Relaxed structures: I-42d CuBS2(110) on Fm-3m CaO(100)

3 cells of CuBS2(110) on 8 of CaO(100), with [1-10] along [011]; the film is strained by +0.3% and −3.6% in the plane and +0.8% along its normal. The learned potential PET-MAD placed the film on the substrate, for up to three pairs of terminations. DFT then relaxed up to 6 Å on each side of the interface, with the rest of the substrate held and the rest of the film rigid, and the same atoms of each slab alone.

The interface (33 B, 64 Ca, 33 Cu, 64 O and 66 S atoms), relaxed in r2SCAN+rVV10:
260
Lattice="-6.7783 0 0 -3.3892 -13.5567 0 0 0 51.2" pbc="T T F"
Ca -8.472 -11.865 6.5
Ca -5.083 -11.865 6.5
O -6.779 -10.171 6.532
O -3.39 -10.171 6.532
Ca -8.472 -8.476 6.5
Ca -5.083 -8.476 6.5
O -6.779 -6.781 6.532
O -3.39 -6.781 6.532
Ca -5.083 -5.087 6.5
Ca -1.694 -5.087 6.5
O -6.779 -3.392 6.532
O -3.39 -3.392 6.532
Ca -5.083 -1.698 6.5
Ca -1.694 -1.698 6.5
O -3.39 -0.003 6.532
O -0.001 -0.003 6.532
O -8.474 -11.862 8.876
O -5.085 -11.862 8.876
Ca -6.778 -10.169 8.866
Ca -3.389 -10.169 8.866
O -8.474 -8.473 8.876
O -5.085 -8.473 8.876
Ca -6.778 -6.779 8.866
Ca -3.389 -6.779 8.866
O -5.085 -5.084 8.876
O -1.695 -5.084 8.876
Ca -6.778 -3.39 8.866
Ca -3.389 -3.39 8.866
O -5.085 -1.695 8.876
O -1.695 -1.695 8.876
Ca -6.778 -0.001 8.866
Ca -3.389 -0.001 8.866
Ca -8.473 -11.862 11.258
Ca -5.084 -11.862 11.258
O -6.778 -10.167 11.258
O -3.389 -10.167 11.258
Ca -8.473 -8.473 11.258
Ca -5.084 -8.473 11.258
O -6.778 -6.778 11.258
O -3.389 -6.778 11.258
Ca -5.084 -5.084 11.258
Ca -1.695 -5.084 11.258
O -6.778 -3.389 11.258
O -3.389 -3.389 11.258
Ca -5.084 -1.695 11.258
Ca -1.695 -1.695 11.258
O -3.389 0 11.258
O 0 0 11.258
O -8.473 -11.862 13.655
O -5.084 -11.862 13.655
Ca -6.778 -10.167 13.655
Ca -3.389 -10.167 13.655
O -8.473 -8.473 13.655
O -5.084 -8.473 13.655
Ca -6.778 -6.778 13.655
Ca -3.389 -6.778 13.655
O -5.084 -5.084 13.655
O -1.695 -5.084 13.655
Ca -6.778 -3.389 13.655
Ca -3.389 -3.389 13.655
O -5.084 -1.695 13.655
O -1.695 -1.695 13.655
Ca -3.389 0 13.655
Ca 0 0 13.655
Ca -8.473 -11.862 16.051
Ca -5.084 -11.862 16.051
O -6.778 -10.167 16.051
O -3.389 -10.167 16.051
Ca -8.473 -8.473 16.051
Ca -5.084 -8.473 16.051
O -6.778 -6.778 16.051
O -3.389 -6.778 16.051
Ca -5.084 -5.084 16.051
Ca -1.695 -5.084 16.051
O -6.778 -3.389 16.051
O -3.389 -3.389 16.051
Ca -5.084 -1.695 16.051
Ca -1.695 -1.695 16.051
O -3.389 0 16.051
O 0 0 16.051
O -8.473 -11.862 18.448
O -5.084 -11.862 18.448
Ca -6.778 -10.167 18.448
Ca -3.389 -10.167 18.448
O -8.473 -8.473 18.448
O -5.084 -8.473 18.448
Ca -6.778 -6.778 18.448
Ca -3.389 -6.778 18.448
O -5.084 -5.084 18.448
O -1.695 -5.084 18.448
Ca -6.778 -3.389 18.448
Ca -3.389 -3.389 18.448
O -5.084 -1.695 18.448
O -1.695 -1.695 18.448
Ca -3.389 0 18.448
Ca 0 0 18.448
O -6.781 -13.555 20.836
Ca -8.478 -11.864 20.822
Ca -5.082 -11.864 20.827
O -6.778 -10.164 20.826
O -3.393 -10.164 20.843
Ca -8.475 -8.47 20.838
Ca -5.085 -8.472 20.837
O -3.39 -6.777 20.846
Ca -5.083 -1.698 20.839
Ca -1.699 -1.697 20.834
O -0.001 -0.002 20.832
O -6.781 -6.779 20.863
Ca -5.089 -5.081 20.851
Ca -1.693 -5.082 20.853
O -6.781 -3.389 20.852
O -3.39 -3.395 20.856
O -8.48 -11.874 23.133
O -1.713 -1.683 23.145
Ca -6.781 -13.546 23.187
Ca -3.393 -13.539 23.18
O -5.082 -11.867 23.159
Ca -6.787 -10.178 23.158
Ca -3.388 -10.186 23.21
O -8.48 -8.477 23.178
O -5.079 -8.486 23.187
Ca -6.776 -6.785 23.247
Ca -3.401 -6.806 23.194
O -5.099 -5.071 23.184
O -1.684 -5.074 23.217
Ca -6.783 -3.368 23.219
Ca -3.39 -3.379 23.231
O -5.077 -1.689 23.177
S -3.356 -5.791 25.949
S -6.755 -1.412 25.922
S -6.739 -10.407 26.035
S -2.964 -10.686 26.607
S -6.349 -6.175 26.606
S -2.967 -1.698 26.603
Cu -4.848 -9.544 26.67
Cu -1.451 -5.034 26.665
Cu -4.892 -0.611 26.715
B -8.123 -9.772 26.95
B -1.326 -0.81 26.932
B -4.723 -5.274 26.958
Cu -3.337 -6.886 27.928
S -4.842 -12.814 28.002
Cu -6.7 -11.473 28.006
S -8.254 -8.247 28.031
Cu -6.713 -2.394 27.961
S -4.857 -3.752 28.056
B -3.281 -11.714 28.213
B -6.671 -7.176 28.226
B -3.282 -2.67 28.238
S -8.478 -12.795 28.433
S -5.086 -8.247 28.443
S -1.697 -3.742 28.449
S -3.414 -10.565 29.795
S -6.799 -6.036 29.804
S -3.407 -1.515 29.807
Cu -8.34 -9.373 30.001
B -4.918 -9.394 29.995
Cu -4.943 -4.861 30.022
B -1.529 -4.878 30.003
B -4.92 -0.36 30.002
Cu -1.553 -0.329 30.002
S -6.459 -10.54 30.152
S -3.066 -6.026 30.154
S -6.457 -1.505 30.157
S -8.158 -12.791 31.566
S -4.769 -8.272 31.566
S -1.379 -3.753 31.566
B -6.632 -11.653 31.765
Cu -3.249 -11.622 31.769
Cu -6.638 -7.103 31.769
B -3.243 -7.134 31.765
B -6.632 -2.615 31.765
Cu -3.249 -2.584 31.769
S -5.11 -12.802 31.953
S -8.499 -8.284 31.953
S -5.11 -3.765 31.953
S -6.804 -10.542 33.344
S -3.415 -6.023 33.344
S -6.804 -1.504 33.344
B -8.327 -9.394 33.534
Cu -4.94 -9.361 33.53
B -4.938 -4.875 33.534
Cu -1.551 -4.842 33.53
B -1.548 -0.356 33.534
Cu -4.94 -0.323 33.53
S -3.073 -10.533 33.731
S -6.462 -6.014 33.731
S -3.073 -1.495 33.731
S -4.769 -12.791 35.111
S -8.158 -8.272 35.111
S -4.768 -3.753 35.111
B -3.243 -11.653 35.309
Cu -6.638 -11.622 35.313
B -6.632 -7.134 35.309
Cu -3.249 -7.103 35.313
Cu -6.638 -2.584 35.313
B -3.243 -2.615 35.309
S -8.499 -12.802 35.498
S -5.11 -8.284 35.498
S -1.72 -3.765 35.498
S -3.415 -10.542 36.889
S -6.804 -6.023 36.889
S -3.415 -1.504 36.889
Cu -8.329 -9.361 37.074
B -4.938 -9.394 37.078
B -1.549 -4.875 37.078
Cu -4.94 -4.842 37.074
B -4.938 -0.356 37.078
Cu -1.551 -0.323 37.074
S -6.462 -10.533 37.275
S -3.073 -6.014 37.275
S -6.462 -1.495 37.275
S -8.158 -12.791 38.654
S -4.769 -8.272 38.654
S -1.379 -3.753 38.654
B -6.632 -11.653 38.853
Cu -3.249 -11.622 38.857
Cu -6.638 -7.103 38.857
B -3.243 -7.134 38.853
B -6.632 -2.615 38.853
Cu -3.249 -2.584 38.857
S -5.11 -12.802 39.042
S -8.499 -8.284 39.042
S -5.11 -3.765 39.042
S -6.81 -10.549 40.465
S -3.421 -6.03 40.465
S -6.81 -1.511 40.465
B -8.342 -9.396 40.61
Cu -4.93 -9.372 40.592
B -4.953 -4.877 40.61
Cu -1.541 -4.853 40.592
B -1.564 -0.358 40.61
Cu -4.93 -0.334 40.592
S -3.072 -10.554 40.815
S -6.461 -6.035 40.815
S -3.072 -1.516 40.815
S -4.796 -12.77 42.154
S -8.185 -8.251 42.154
S -4.796 -3.732 42.154
B -3.219 -11.71 42.39
B -6.609 -7.191 42.39
B -3.219 -2.672 42.39
S -8.423 -12.803 42.583
S -5.034 -8.284 42.583
S -1.645 -3.766 42.583
Cu -6.557 -11.431 42.681
Cu -3.167 -6.912 42.681
Cu -6.556 -2.394 42.681
B -5.148 -9.79 43.701
B -1.759 -5.271 43.701
B -5.148 -0.752 43.701
Cu -8.36 -9.648 43.837
Cu -4.97 -5.129 43.837
Cu -1.581 -0.61 43.837
S -3.516 -10.707 44.006
S -6.906 -6.188 44.006
S -3.516 -1.669 44.006
S -6.495 -10.373 44.699
S -3.105 -5.854 44.699
S -6.495 -1.335 44.699

The strained slab of I-42d CuBS2(110) alone (33 B, 33 Cu and 66 S atoms), relaxed in r2SCAN+rVV10:
132
Lattice="-6.7783 0 0 -3.3892 -13.5567 0 0 0 32" pbc="T T F"
S -6.794 -10.365 6.574
S -3.404 -5.846 6.573
S -6.793 -1.326 6.574
S -2.988 -10.708 7.31
S -6.375 -6.189 7.311
S -2.986 -1.669 7.312
Cu -4.932 -9.647 7.443
Cu -1.542 -5.128 7.443
Cu -4.931 -0.609 7.443
B -8.128 -9.8 7.615
B -4.737 -5.28 7.614
B -1.348 -0.761 7.615
Cu -6.719 -11.423 8.587
Cu -3.33 -6.904 8.586
Cu -6.719 -2.385 8.586
S -4.862 -12.793 8.724
S -8.252 -8.275 8.723
S -4.863 -3.756 8.723
B -3.286 -11.704 8.924
B -6.676 -7.185 8.924
B -3.287 -2.666 8.924
S -8.476 -12.777 9.138
S -5.087 -8.258 9.138
S -1.697 -3.739 9.138
S -3.414 -10.559 10.503
S -6.803 -6.04 10.503
S -3.414 -1.522 10.503
Cu -8.335 -9.377 10.7
B -4.921 -9.397 10.695
Cu -4.946 -4.858 10.7
B -1.532 -4.878 10.695
B -4.921 -0.36 10.695
Cu -1.556 -0.339 10.7
S -6.459 -10.549 10.838
S -3.069 -6.03 10.837
S -6.459 -1.511 10.837
S -8.162 -12.792 12.259
S -4.773 -8.273 12.259
S -1.384 -3.754 12.259
B -6.637 -11.654 12.457
Cu -3.254 -11.623 12.461
Cu -6.643 -7.104 12.461
B -3.248 -7.135 12.457
B -6.637 -2.616 12.457
Cu -3.254 -2.585 12.461
S -5.114 -12.803 12.646
S -8.504 -8.284 12.646
S -5.114 -3.766 12.646
S -6.808 -10.543 14.037
S -3.419 -6.024 14.037
S -6.808 -1.505 14.037
B -8.332 -9.395 14.226
Cu -4.945 -9.362 14.222
B -4.942 -4.876 14.226
Cu -1.555 -4.843 14.222
B -1.553 -0.357 14.226
Cu -4.945 -0.324 14.222
S -3.078 -10.534 14.423
S -6.467 -6.015 14.423
S -3.078 -1.496 14.423
S -4.773 -12.792 15.803
S -8.162 -8.273 15.803
S -4.773 -3.754 15.803
B -3.248 -11.654 16.001
Cu -6.643 -11.623 16.005
B -6.637 -7.135 16.001
Cu -3.254 -7.104 16.005
Cu -6.643 -2.585 16.005
B -3.248 -2.616 16.001
S -8.504 -12.803 16.19
S -5.114 -8.284 16.19
S -1.725 -3.766 16.19
S -3.419 -10.543 17.581
S -6.808 -6.024 17.581
S -3.419 -1.505 17.581
Cu -8.334 -9.362 17.766
B -4.942 -9.395 17.771
B -1.553 -4.876 17.771
Cu -4.945 -4.843 17.766
B -4.942 -0.357 17.771
Cu -1.555 -0.324 17.766
S -6.467 -10.534 17.967
S -3.078 -6.015 17.967
S -6.467 -1.496 17.967
S -8.162 -12.792 19.347
S -4.773 -8.273 19.347
S -1.384 -3.754 19.347
B -6.637 -11.654 19.545
Cu -3.254 -11.623 19.549
Cu -6.643 -7.104 19.549
B -3.248 -7.135 19.545
B -6.637 -2.616 19.545
Cu -3.254 -2.585 19.549
S -5.114 -12.803 19.734
S -8.504 -8.284 19.734
S -5.114 -3.766 19.734
S -6.815 -10.55 21.157
S -3.426 -6.031 21.157
S -6.815 -1.512 21.157
B -8.347 -9.397 21.302
Cu -4.935 -9.373 21.284
B -4.957 -4.878 21.302
Cu -1.546 -4.854 21.284
B -1.568 -0.359 21.302
Cu -4.935 -0.335 21.284
S -3.077 -10.555 21.507
S -6.466 -6.036 21.507
S -3.077 -1.517 21.507
S -4.8 -12.771 22.846
S -8.189 -8.252 22.846
S -4.8 -3.733 22.846
B -3.224 -11.711 23.082
B -6.613 -7.192 23.082
B -3.224 -2.673 23.082
S -8.428 -12.804 23.275
S -5.039 -8.286 23.275
S -1.649 -3.767 23.275
Cu -6.561 -11.432 23.373
Cu -3.172 -6.913 23.373
Cu -6.561 -2.395 23.373
B -5.152 -9.791 24.393
B -1.763 -5.272 24.393
B -5.152 -0.753 24.393
Cu -8.364 -9.649 24.53
Cu -4.975 -5.13 24.53
Cu -1.586 -0.611 24.53
S -3.521 -10.708 24.698
S -6.91 -6.189 24.698
S -3.521 -1.67 24.698
S -6.499 -10.374 25.391
S -3.11 -5.855 25.391
S -6.499 -1.336 25.391
